Relaxed structures from a DFT study of an O vacancy near the interface of amorphous Al2O3 on amorphous InGaZnO4

They can include metastable forms and reference structures, such as a clean host or a free molecule. Learned potentials proposed many of the starting structures, and made any amorphous part.

A periodic cell (Al52Ga20In20O157Zn20), relaxed in r2SCAN:
269
Lattice="11 0 0 0 11 0 0 0 25.6374" pbc="T T T"
O 7.583 9.48 0.212
O 0.288 9.912 0.234
Ga 8.305 3.755 0.313
In 2.577 3.94 0.488
Zn 6.946 0.25 0.675
Zn 3.555 0.536 0.668
O 5.711 7.184 0.656
Ga 5.694 5.296 1.079
O 8.966 5.332 1.101
In 3.579 7.508 1.076
O 1.392 7.714 1.128
In 9.417 9.085 1.051
O 5.846 3.22 1.171
In 10.951 6.138 1.172
O 3.839 5.381 1.303
O 3.078 2.195 1.636
O 9.087 2.664 1.606
Zn 10.992 2.884 1.637
O 3.347 9.803 1.579
O 0.407 0.96 1.735
Zn 1.47 9.636 1.843
O 0.93 4.464 2.183
O 5.821 0.281 2.337
O 9.643 7.54 2.537
O 8.8 10.592 2.462
Ga 5.804 2.111 2.576
O 6.385 5.543 2.87
Zn 8.442 5.809 2.965
Ga 10.373 0.295 3.09
O 4.285 7.687 3.089
Ga 2.834 2.017 3.434
Zn 8.856 2.87 3.51
O 0.404 9.72 3.5
In 4.272 9.87 3.478
O 1.047 6.709 3.708
O 7.168 2.073 3.819
O 4.59 2.667 3.891
Zn 4.981 4.68 3.984
Ga 1.332 4.864 3.977
Ga 10.731 7.976 3.977
O 2.893 0.342 4.13
In 7.375 10.911 4.128
O 9.341 4.545 4.266
Zn 2.867 7.111 4.282
In 6.018 7.308 4.3
O 1.626 2.995 4.372
O 6.028 9.373 4.441
O 10.105 1.459 4.489
O 3.198 5.178 4.571
O 7.913 6.878 5.008
Zn 1.603 10.187 5.048
O 2.955 8.827 5.136
Ga 5.68 2.407 5.52
O 6.155 4.21 5.541
O 8.755 10.058 5.487
Zn 0.108 2.953 5.675
O 10.634 8.114 5.777
O 6.544 0.868 5.931
O 0.837 4.905 5.899
In 8.265 4.97 5.977
O 5.039 6.819 6.133
In 2.772 4.04 6.396
In 9.751 0.547 6.494
O 4.109 2.317 6.602
In 8.644 8.227 6.595
Zn 0.266 6.527 6.747
O 0.81 10.74 6.737
O 9.688 2.631 7.025
In 3.857 8.287 6.951
Zn 2.699 0.927 7.137
O 1.462 2.524 7.197
O 4.109 10.393 7.329
Zn 5.63 5.384 7.381
O 9.385 6.293 7.397
O 1.716 7.679 7.621
In 6.321 10.818 7.673
O 7.407 4.43 7.809
O 7.011 8.806 7.794
Ga 0.785 9.291 7.913
O 3.976 4.504 8.041
O 8.402 0.412 8.142
In 8.061 2.551 8.532
Ga 4.378 2.708 8.575
O 10.09 9.045 8.648
O 6.046 1.875 8.653
In 0.215 3.033 8.83
Zn 8.527 5.508 9.044
O 3.296 1.162 9.146
O 4.172 8.317 9.059
Ga 3.845 10.21 9.241
O 5.904 6.105 9.268
O 1.924 9.753 9.364
O 10.918 1.089 9.538
Zn 2.225 7.586 9.587
O 9.41 3.795 9.665
In 6.288 8.137 9.655
O 5.675 10.381 9.816
O 1.673 3.89 10.016
In 9.322 10.901 9.986
Zn 1.61 0.496 10.153
O 8.296 7.075 10.231
Ga 9.968 7.905 10.174
Ga 4.667 5.279 10.338
O 4.508 3.412 10.396
O 0.462 6.91 10.388
Zn 6.085 1.253 10.559
O 8.04 1.484 10.595
O 3.183 6.406 10.767
Ga 2.849 2.99 11.212
O 9.754 9.377 11.339
In 1.178 5.31 11.604
O 2.108 1.402 11.727
In 9.146 2.8 11.784
O 3.388 9.365 11.812
O 5.427 5.937 12.005
Zn 7.522 6.288 11.973
Ga 4.221 7.514 11.962
O 5.897 8.497 11.978
O 5.182 1.223 12.238
O 10.932 3.644 12.253
O 8.124 4.552 12.394
Zn 5.013 10.324 12.391
O 2.823 4.24 12.536
O 10.049 1.049 12.89
Ga 0.874 1.262 13.089
O 8.315 7.75 13.224
Ga 9.8 8.962 13.156
Ga 2.292 9.118 13.31
Zn 4.327 4.929 13.427
O 0.55 8.277 13.427
O 3.264 7.355 13.5
O 0.573 5.602 13.649
Ga 5.896 2.085 13.658
O 7.747 2.223 13.705
Ga 6.71 8.445 13.772
O 1.542 10.749 13.901
O 5.855 3.884 14.028
Al 0.045 3.977 14.031
Al 7.754 4.083 14.052
O 6.323 10.217 14.072
O 1.024 2.546 14.349
Al 0.658 6.979 14.653
O 9.482 9.883 14.7
O 9.442 3.806 14.848
In 9.109 0.993 14.9
O 7.486 5.593 15.036
O 3.169 9.257 15.082
O 5.756 7.615 15.215
O 4.139 5.715 15.348
Al 3.667 7.525 15.315
O 5.337 1.473 15.363
Al 1.99 10.456 15.624
O 1.997 6.795 15.741
O 10.244 7.217 15.661
Al 6.22 10.97 15.664
O 3.09 3.423 15.838
Al 5.843 5.68 15.812
Al 1.429 2.533 16.091
O 0.685 4.283 16.145
Al 2.467 5.068 16.093
Al 8.666 6.488 16.054
Al 9.896 8.941 16.18
O 2.285 1.01 16.305
Al 4.61 2.778 16.407
O 8.211 8.233 16.392
O 0.555 9.644 16.361
O 10.59 1.89 16.529
Al 9.867 3.591 16.659
O 5.766 4.101 16.77
O 5.586 9.765 16.773
Al 6.527 8.201 16.919
O 8.083 2.796 17.211
O 8.936 5.137 17.197
O 3.993 7.687 17.289
O 6.651 6.381 17.364
Al 7.298 4.315 17.618
Al 7.921 1.135 17.698
O 2.79 10.187 17.712
Al 4.245 9.328 17.845
O 4.333 1.942 17.92
O 2.556 5.23 17.864
Al 2.671 1.071 18.141
O 1.582 2.589 18.073
Al 1.06 9.592 18.066
Al 2.771 6.893 18.337
O 10.328 3.517 18.507
O 10.19 9.083 18.456
O 6.519 0.521 18.592
Al 10.9 1.787 18.575
Al 1.167 4.316 18.613
O 1.405 7.961 18.575
O 9.331 0.778 18.691
O 6.743 8.494 18.703
O 0.885 0.201 18.813
O 0.128 5.758 18.858
Al 7.215 6.781 19.138
Al 9.473 5.05 19.203
Al 10.715 7.437 19.25
O 7.482 4.741 19.327
O 8.955 6.844 19.322
Al 5.152 1.522 19.456
O 4.576 9.352 19.634
Al 9.498 10.28 19.609
Al 6.405 9.958 19.784
O 3.37 0.906 19.883
O 3.482 6.749 19.953
O 1.869 4.261 20.338
O 0.446 1.913 20.424
O 6.014 2.807 20.444
O 5.97 6.392 20.352
O 8.021 10.158 20.488
Al 0.979 0.205 20.695
Al 4.863 7.766 20.748
O 5.613 0.359 20.846
Al 6.171 4.627 20.783
O 2.086 9.77 20.837
O 9.784 4.724 20.935
Al 3.773 10.483 20.931
O 0.125 7.485 20.981
O 10.463 10.343 21.045
Al 2.959 5.476 21.052
Al 1.29 3.003 21.455
O 6.219 8.783 21.457
O 4.388 4.569 21.624
Al 6.619 1.665 21.812
Al 0.07 5.792 21.802
Al 1.681 8.18 21.761
O 3.627 8.252 22.008
Al 7.611 9.62 22.125
O 8.284 2.345 22.248
O 1.838 6.287 22.153
O 7.204 4.855 22.3
Al 8.893 4.202 22.386
O 1.002 0.468 22.514
O 2.691 2.46 22.483
O 0.434 3.972 22.632
O 3.888 10.948 22.738
Al 10.62 10.238 22.849
Al 4.147 3.365 22.904
O 6.997 0.102 22.995
O 9.075 9.079 22.981
O 5.621 2.401 23.116
O 9.8 5.948 23.083
Al 2.474 0.855 23.288
O 0.778 8.858 23.265
O 5.037 6.438 23.598
Al 4.152 7.905 23.635
Al 6.59 5.756 23.708
Al 5.361 10.829 23.735
Al 9.287 7.465 23.761
Al 8.72 1.729 23.872
O 10.011 0.532 24.176
O 9.322 3.549 24.209
O 7.589 7.165 24.192
O 5.365 9.123 24.249
Al 0.109 3.935 24.329
O 4.063 3.472 24.674
O 2.834 8.042 24.764
O 2.156 0.533 24.95
Al 5.72 2.646 25.015
Al 1.051 8.393 25.008
O 6.699 4.604 25.096
O 5.203 0.811 25.221
O 7.511 1.952 25.175
O 0.998 5.151 25.216
O 10.273 7.665 25.227
Al 6.564 8.22 25.2
O 0.594 2.575 25.342
Al 0.451 0.741 25.496

A periodic cell (Al52Ga20In20O157Zn20), relaxed in r2SCAN:
269
Lattice="11 0 0 0 11 0 0 0 25.6374" pbc="T T T"
O 7.618 9.496 0.249
Ga 8.311 3.75 0.333
O 0.31 9.933 0.27
In 2.595 3.952 0.501
Zn 6.94 0.261 0.655
Zn 3.608 0.526 0.682
O 5.738 7.185 0.659
Ga 5.721 5.303 1.106
O 8.996 5.324 1.099
In 3.606 7.51 1.092
O 1.417 7.721 1.139
In 9.447 9.098 1.109
O 5.909 3.233 1.195
In 10.974 6.149 1.167
O 3.865 5.388 1.324
O 3.123 2.203 1.614
O 9.085 2.652 1.627
O 3.391 9.776 1.564
Zn 10.984 2.892 1.66
O 0.437 0.979 1.776
Zn 1.52 9.641 1.857
O 0.945 4.465 2.17
O 5.777 0.285 2.261
Ga 5.841 2.086 2.577
O 9.684 7.516 2.56
O 8.864 10.553 2.575
O 6.429 5.545 2.895
Zn 8.484 5.777 2.968
O 4.369 7.691 3.096
Ga 10.441 0.295 3.154
Ga 2.887 1.998 3.405
In 4.393 9.875 3.433
Zn 8.861 2.816 3.54
O 0.46 9.699 3.509
O 1.123 6.705 3.698
O 7.18 1.994 3.85
O 4.63 2.657 3.884
Ga 1.379 4.853 3.948
Zn 5.037 4.663 4.014
Ga 10.796 7.95 3.986
O 2.973 0.314 4.074
O 1.675 2.97 4.335
O 9.325 4.507 4.271
Zn 2.941 7.105 4.277
In 6.092 7.309 4.329
In 7.535 10.899 4.294
O 6.149 9.377 4.404
O 10.105 1.435 4.546
O 3.237 5.165 4.554
Zn 1.706 10.158 4.997
O 7.968 6.879 5.075
O 3.06 8.812 5.14
Ga 5.704 2.34 5.517
Zn 0.075 2.891 5.6
O 6.184 4.144 5.566
O 8.865 10.089 5.709
O 0.825 4.834 5.833
O 10.71 8.063 5.785
O 6.576 0.829 6.007
In 8.265 4.942 5.992
O 5.111 6.769 6.151
In 2.763 3.952 6.305
O 4.087 2.23 6.542
Zn 0.303 6.439 6.716
In 8.729 8.202 6.687
O 0.941 10.662 6.7
In 9.888 0.499 6.826
O 9.651 2.628 7.042
In 3.921 8.236 6.956
Zn 2.696 0.835 7.105
O 1.439 2.469 7.12
Zn 5.608 5.322 7.424
O 9.443 6.2 7.402
O 4.16 10.328 7.394
O 1.801 7.545 7.578
O 7.396 4.431 7.843
O 7.001 8.754 7.838
Ga 0.828 9.143 7.786
In 6.336 10.781 7.765
O 3.922 4.438 7.979
O 8.363 0.374 8.345
In 8.009 2.535 8.53
Ga 4.316 2.659 8.489
O 10.12 8.859 8.453
O 5.989 1.855 8.603
In 0.202 3.023 8.727
Zn 8.581 5.455 9.04
O 10.874 0.952 9.098
O 3.241 1.141 9.106
O 4.17 8.225 9.074
O 1.876 9.676 9.294
Ga 3.789 10.115 9.288
O 5.842 5.997 9.365
Zn 2.221 7.501 9.556
In 6.271 8.034 9.645
O 9.447 3.762 9.667
O 5.579 10.385 9.943
Zn 1.508 0.487 9.964
O 1.637 3.784 10.013
Ga 9.951 7.861 10.032
O 8.285 6.993 10.223
In 9.341 0.139 10.281
O 4.504 3.322 10.359
O 0.441 6.858 10.353
Zn 5.943 1.448 10.545
Ga 4.633 5.184 10.451
O 7.881 1.67 10.625
O 3.127 6.334 10.832
Ga 2.847 2.856 11.156
O 9.648 9.296 11.207
O 2.067 1.273 11.612
In 1.18 5.23 11.562
O 3.342 9.331 11.568
In 9.119 2.907 11.742
O 5.85 8.366 11.916
Zn 7.477 6.248 11.969
Ga 4.173 7.43 11.996
Zn 5.059 10.278 12.033
O 10.17 0.962 12.103
O 5.328 5.843 12.141
O 5.15 1.194 12.257
O 10.871 3.71 12.325
O 2.847 4.093 12.493
O 7.992 4.506 12.454
Ga 0.788 1.228 12.943
Ga 9.717 8.905 13.005
Ga 2.151 9.185 12.962
O 8.23 7.735 13.21
O 0.502 8.26 13.246
Zn 4.339 4.65 13.496
O 0.775 5.564 13.638
O 3.226 7.704 13.553
Ga 5.98 1.848 13.725
Ga 6.616 8.423 13.727
O 7.843 2.082 13.818
O 1.544 10.698 13.823
O 6.046 10.148 13.981
O 5.86 3.652 14.131
Al 0.052 3.997 14.106
Al 7.706 4.014 14.126
O 0.837 2.391 14.323
Al 0.709 7.01 14.528
O 9.519 9.931 14.506
O 9.403 3.922 14.883
O 7.386 5.597 15.036
O 3.473 9.583 15.25
In 8.733 0.799 15.332
O 5.113 1.313 15.327
O 4.108 5.775 15.264
O 5.721 7.685 15.253
Al 3.672 7.628 15.352
Al 5.009 10.536 15.359
O 10.229 7.224 15.451
Al 1.942 10.492 15.565
O 1.99 6.921 15.702
O 3.063 3.446 15.763
Al 5.782 5.772 15.874
Al 8.676 6.475 15.945
O 0.685 4.306 15.986
Al 2.436 5.116 16.026
Al 9.904 8.948 15.96
Al 1.376 2.534 16.072
O 2.243 1.014 16.298
O 8.261 8.242 16.336
O 0.551 9.626 16.32
Al 4.587 2.774 16.354
O 10.602 1.968 16.633
Al 9.822 3.625 16.684
O 5.71 4.154 16.784
O 5.558 9.79 16.857
Al 6.603 8.306 16.953
O 8.921 5.208 17.184
O 8.041 2.865 17.271
O 3.935 7.705 17.294
O 6.618 6.456 17.393
Al 7.259 4.407 17.629
O 2.504 5.272 17.802
O 2.781 10.223 17.786
Al 7.918 1.223 17.861
O 4.323 1.964 17.898
Al 4.213 9.319 17.928
O 1.605 2.658 18.064
Al 1.025 9.641 18.08
Al 2.655 1.103 18.159
Al 2.731 6.909 18.354
O 10.344 3.608 18.517
Al 10.912 1.862 18.588
O 1.401 8.009 18.581
O 10.232 9.166 18.572
O 6.517 0.557 18.652
Al 1.181 4.359 18.666
O 6.805 8.564 18.728
O 0.886 0.27 18.815
O 9.335 0.9 18.832
O 0.153 5.822 18.902
Al 9.488 5.118 19.232
Al 7.231 6.84 19.167
O 7.488 4.811 19.337
Al 10.722 7.51 19.299
O 8.97 6.897 19.353
Al 5.141 1.565 19.46
O 4.593 9.37 19.683
Al 9.514 10.36 19.678
Al 6.419 10.009 19.826
O 3.374 0.958 19.898
O 3.485 6.774 19.952
O 0.485 1.977 20.432
O 6.028 2.848 20.44
O 1.908 4.299 20.358
O 5.978 6.443 20.371
O 8.029 10.216 20.537
Al 0.995 0.263 20.719
Al 6.183 4.672 20.8
Al 4.873 7.803 20.787
O 5.6 0.403 20.879
O 2.097 9.819 20.861
O 9.799 4.767 20.957
O 0.138 7.533 21.027
Al 3.782 10.538 20.956
Al 2.979 5.522 21.082
O 10.479 10.418 21.104
Al 1.328 3.042 21.485
O 6.237 8.821 21.489
O 4.41 4.613 21.637
Al 6.631 1.704 21.82
Al 0.084 5.832 21.835
Al 1.694 8.228 21.796
O 3.633 8.273 22.034
O 1.851 6.323 22.177
Al 7.634 9.65 22.162
O 8.302 2.373 22.253
O 7.224 4.891 22.31
Al 8.909 4.23 22.405
O 1.03 0.535 22.538
O 2.725 2.504 22.512
O 0.456 4.008 22.648
O 3.895 10.973 22.762
Al 4.177 3.415 22.926
Al 10.647 10.289 22.892
O 7.016 0.137 23.015
O 9.099 9.111 23.012
O 5.651 2.455 23.121
O 9.816 5.978 23.112
Al 2.499 0.9 23.324
O 0.807 8.912 23.299
O 5.059 6.463 23.594
Al 6.612 5.783 23.727
Al 4.174 7.928 23.658
Al 5.378 10.847 23.737
Al 9.306 7.497 23.789
Al 8.74 1.75 23.876
O 10.033 0.558 24.203
O 9.341 3.565 24.216
O 7.608 7.192 24.211
Al 0.126 3.949 24.346
O 5.391 9.147 24.273
O 4.093 3.51 24.693
O 2.854 8.053 24.779
O 2.18 0.551 24.98
Al 5.747 2.681 25.023
Al 1.075 8.419 25.034
O 6.714 4.617 25.102
O 5.22 0.848 25.2
O 7.532 1.97 25.179
O 1.027 5.166 25.217
Al 6.592 8.244 25.229
O 10.294 7.692 25.252
O 0.607 2.592 25.366
Al 0.479 0.76 25.536

A periodic cell (Al52Ga20In20O157Zn20, charge +1, net moment 1 μB), relaxed in r2SCAN:
269
Lattice="11 0 0 0 11 0 0 0 25.6374" pbc="T T T"
O 7.593 9.488 0.218
O 0.291 9.918 0.245
Ga 8.31 3.761 0.32
In 2.585 3.946 0.497
Zn 6.969 0.26 0.693
Zn 3.564 0.533 0.672
O 5.712 7.187 0.657
Ga 5.702 5.301 1.086
O 8.975 5.338 1.104
In 3.581 7.508 1.09
O 1.396 7.72 1.145
In 9.422 9.088 1.062
O 5.866 3.229 1.179
In 10.957 6.145 1.179
O 3.847 5.382 1.321
O 3.092 2.196 1.636
O 9.09 2.668 1.616
Zn 10.993 2.893 1.643
O 3.345 9.809 1.592
O 0.413 0.97 1.746
Zn 1.468 9.64 1.858
O 0.934 4.471 2.187
O 5.824 0.283 2.349
O 8.788 10.608 2.46
Ga 5.793 2.115 2.575
O 9.634 7.549 2.552
O 6.389 5.554 2.88
Zn 8.444 5.817 2.963
Ga 10.362 0.308 3.088
O 4.282 7.691 3.103
Ga 2.835 2.018 3.431
Zn 8.837 2.88 3.512
O 0.388 9.729 3.507
In 4.269 9.874 3.487
O 1.023 6.713 3.73
O 7.15 2.082 3.835
O 4.585 2.68 3.889
Zn 4.972 4.69 3.981
Ga 1.324 4.868 3.98
Ga 10.714 7.989 3.999
O 2.899 0.352 4.15
In 7.363 10.909 4.13
O 9.33 4.551 4.273
Zn 2.846 7.122 4.273
In 6.016 7.311 4.309
O 1.63 2.998 4.368
O 10.09 1.466 4.493
O 6.013 9.376 4.466
O 3.19 5.191 4.576
O 7.912 6.894 5.024
Zn 1.591 10.204 5.041
O 2.935 8.833 5.141
Ga 5.7 2.407 5.501
O 6.147 4.218 5.548
O 8.744 10.043 5.483
Zn 0.1 2.938 5.654
O 10.636 8.124 5.809
O 6.558 0.87 5.945
O 0.823 4.883 5.902
In 8.242 4.981 5.974
O 5.059 6.818 6.156
In 2.769 4.022 6.374
In 9.731 0.54 6.481
O 4.118 2.305 6.585
In 8.631 8.229 6.61
Zn 0.25 6.502 6.738
O 0.78 10.732 6.73
In 3.842 8.274 6.939
O 9.695 2.622 7.037
Zn 2.713 0.905 7.111
O 1.467 2.498 7.175
Zn 5.614 5.366 7.394
O 9.371 6.292 7.405
O 4.117 10.377 7.35
O 1.705 7.638 7.619
In 6.296 10.821 7.686
O 7.401 4.424 7.816
O 7.012 8.82 7.837
Ga 0.749 9.244 7.857
O 3.956 4.489 8.039
O 8.388 0.408 8.141
In 8.063 2.547 8.522
Ga 4.367 2.693 8.538
O 6.042 1.865 8.641
O 10.07 9.027 8.658
In 0.21 3.035 8.781
Zn 8.526 5.5 9.043
O 4.153 8.275 9.04
O 3.281 1.164 9.127
O 5.896 6.059 9.32
O 1.881 9.752 9.301
Ga 3.802 10.167 9.259
O 10.866 1.14 9.599
Zn 2.226 7.568 9.576
In 6.264 8.096 9.646
O 9.422 3.801 9.667
O 5.612 10.38 9.895
O 1.668 3.853 10.011
In 9.298 10.889 9.974
Zn 1.579 0.515 10.056
Ga 9.957 7.889 10.183
O 8.296 7.03 10.27
O 4.528 3.374 10.385
Ga 4.66 5.236 10.379
O 0.469 6.918 10.413
Zn 6.067 1.363 10.555
O 8.033 1.495 10.601
O 3.163 6.372 10.805
Ga 2.866 2.942 11.175
O 9.69 9.367 11.342
In 1.183 5.27 11.577
O 3.335 9.338 11.579
O 2.148 1.34 11.68
In 9.196 2.805 11.73
O 5.863 8.401 11.905
Zn 7.525 6.222 11.991
Ga 4.202 7.443 11.988
O 5.377 5.865 12.096
Zn 5.034 10.286 12.065
O 5.196 1.197 12.229
O 10.946 3.646 12.297
O 8.065 4.459 12.418
O 2.831 4.171 12.526
O 10.12 1.003 12.829
Ga 0.93 1.27 13.03
Ga 2.167 9.164 12.996
Ga 9.723 8.995 13.166
O 8.265 7.76 13.253
Zn 4.378 4.698 13.449
O 0.501 8.311 13.35
O 3.256 7.684 13.55
O 0.655 5.617 13.635
Ga 5.96 1.852 13.735
Ga 6.636 8.432 13.723
O 7.792 2.099 13.827
O 1.649 10.711 13.857
O 6.041 10.146 13.968
O 5.86 3.675 14.096
Al 0.095 3.997 14.077
Al 7.725 3.987 14.086
O 1.007 2.484 14.357
Al 0.68 7.026 14.602
O 9.489 9.913 14.747
O 9.452 3.799 14.843
In 9.335 1.052 14.866
O 7.441 5.562 15.017
O 5.746 7.658 15.241
O 5.119 1.301 15.335
O 4.138 5.757 15.268
Al 3.711 7.605 15.347
O 3.524 9.546 15.271
Al 5.044 10.521 15.364
O 10.258 7.225 15.604
Al 2.017 10.471 15.592
O 2.025 6.894 15.701
O 3.1 3.451 15.818
Al 5.821 5.717 15.841
O 0.699 4.306 16.04
Al 2.478 5.118 16.047
Al 8.673 6.48 15.984
Al 1.464 2.55 16.094
Al 9.925 8.935 16.225
O 2.293 1.005 16.314
O 0.643 9.601 16.326
Al 4.612 2.747 16.372
O 8.245 8.209 16.394
O 10.624 1.917 16.544
Al 9.873 3.612 16.655
O 5.746 4.106 16.761
Al 6.585 8.255 16.944
O 5.598 9.777 16.856
O 8.063 2.792 17.185
O 8.931 5.147 17.159
O 3.968 7.686 17.304
O 6.631 6.402 17.371
Al 7.288 4.338 17.601
Al 7.928 1.197 17.832
O 2.535 5.255 17.823
O 2.834 10.207 17.796
O 4.345 1.948 17.918
Al 4.263 9.296 17.932
O 1.602 2.619 18.061
Al 1.106 9.612 18.063
Al 2.692 1.079 18.168
Al 2.764 6.893 18.364
O 10.197 9.111 18.392
O 10.336 3.537 18.488
O 6.541 0.528 18.633
Al 10.93 1.813 18.597
Al 1.193 4.333 18.642
O 1.407 7.976 18.582
O 9.36 0.818 18.744
O 6.777 8.51 18.726
O 0.897 0.221 18.802
O 0.139 5.767 18.85
Al 7.227 6.788 19.143
Al 9.48 5.065 19.209
Al 10.726 7.447 19.248
O 7.502 4.75 19.311
O 8.971 6.858 19.312
Al 5.16 1.533 19.47
Al 9.519 10.283 19.613
O 4.603 9.341 19.69
Al 6.427 9.962 19.824
O 3.384 0.93 19.907
O 3.494 6.748 19.965
O 1.892 4.271 20.346
O 0.476 1.931 20.419
O 6.037 2.814 20.447
O 5.985 6.395 20.358
O 8.049 10.168 20.507
Al 1.004 0.216 20.699
Al 6.183 4.631 20.797
Al 4.887 7.763 20.793
O 2.109 9.781 20.84
O 5.621 0.366 20.865
O 9.798 4.734 20.934
O 0.139 7.497 20.976
O 10.498 10.334 21.036
Al 3.792 10.499 20.959
Al 2.975 5.486 21.079
Al 1.308 3.013 21.473
O 6.253 8.783 21.48
O 4.403 4.572 21.633
Al 6.634 1.672 21.829
Al 0.077 5.807 21.812
Al 1.694 8.194 21.773
O 3.636 8.255 22.028
Al 7.636 9.629 22.149
O 1.842 6.297 22.163
O 8.301 2.351 22.252
O 7.22 4.863 22.304
Al 8.91 4.211 22.395
O 1.016 0.487 22.51
O 2.703 2.474 22.499
O 0.439 3.982 22.637
O 3.899 10.959 22.758
Al 4.162 3.374 22.921
Al 10.639 10.248 22.854
O 7.011 0.11 23.008
O 9.102 9.089 22.991
O 5.635 2.41 23.125
O 9.804 5.96 23.082
Al 2.483 0.867 23.302
O 0.798 8.873 23.273
O 5.051 6.446 23.582
Al 6.604 5.765 23.714
Al 4.16 7.91 23.656
Al 9.296 7.473 23.773
Al 5.375 10.836 23.754
Al 8.736 1.739 23.88
O 10.028 0.541 24.176
O 9.333 3.558 24.214
O 7.598 7.177 24.199
Al 0.121 3.941 24.339
O 5.372 9.13 24.262
O 4.077 3.48 24.687
O 2.84 8.039 24.779
O 2.16 0.533 24.958
Al 5.734 2.653 25.025
Al 1.059 8.401 25.02
O 6.707 4.613 25.1
O 5.217 0.82 25.235
O 7.525 1.96 25.182
O 1.009 5.157 25.222
O 10.285 7.669 25.235
Al 6.573 8.228 25.212
O 0.604 2.581 25.351
Al 0.459 0.746 25.508
